Relaxed structures from a DFT study of gaseous SeO2Br; name: bromodioxoselenium

They can include metastable forms and fragments. An ion may have rearranged or come apart. Learned potentials proposed many of the starting structures.

The neutral form of SeO2Br (1 Br, 2 O and 1 Se atoms, doublet), relaxed in ωB97X-D3(BJ):
4
pbc="F F F"
Se -0.104 -0.438 0.198
O -1.161 -0.577 -1.003
O -0.539 0.406 1.492
Br 1.804 0.609 -0.687

The cation of SeO2Br (1 Br, 2 O and 1 Se atoms, charge +1, singlet), relaxed in ωB97X-D3(BJ):
4
pbc="F F F"
Se -0.866 -0.776 0.377
O -0.873 -0.712 -1.185
O 0.339 0.253 0.967
Br 1.4 1.235 -0.159

The anion of SeO2Br (1 Br, 2 O and 1 Se atoms, charge -1, singlet), relaxed in ωB97X-D3(BJ):
4
pbc="F F F"
Se -0.298 0.282 -0.494
O -0.174 -1.238 -1.035
O -1.438 0.387 0.649
Br 1.91 0.569 0.88
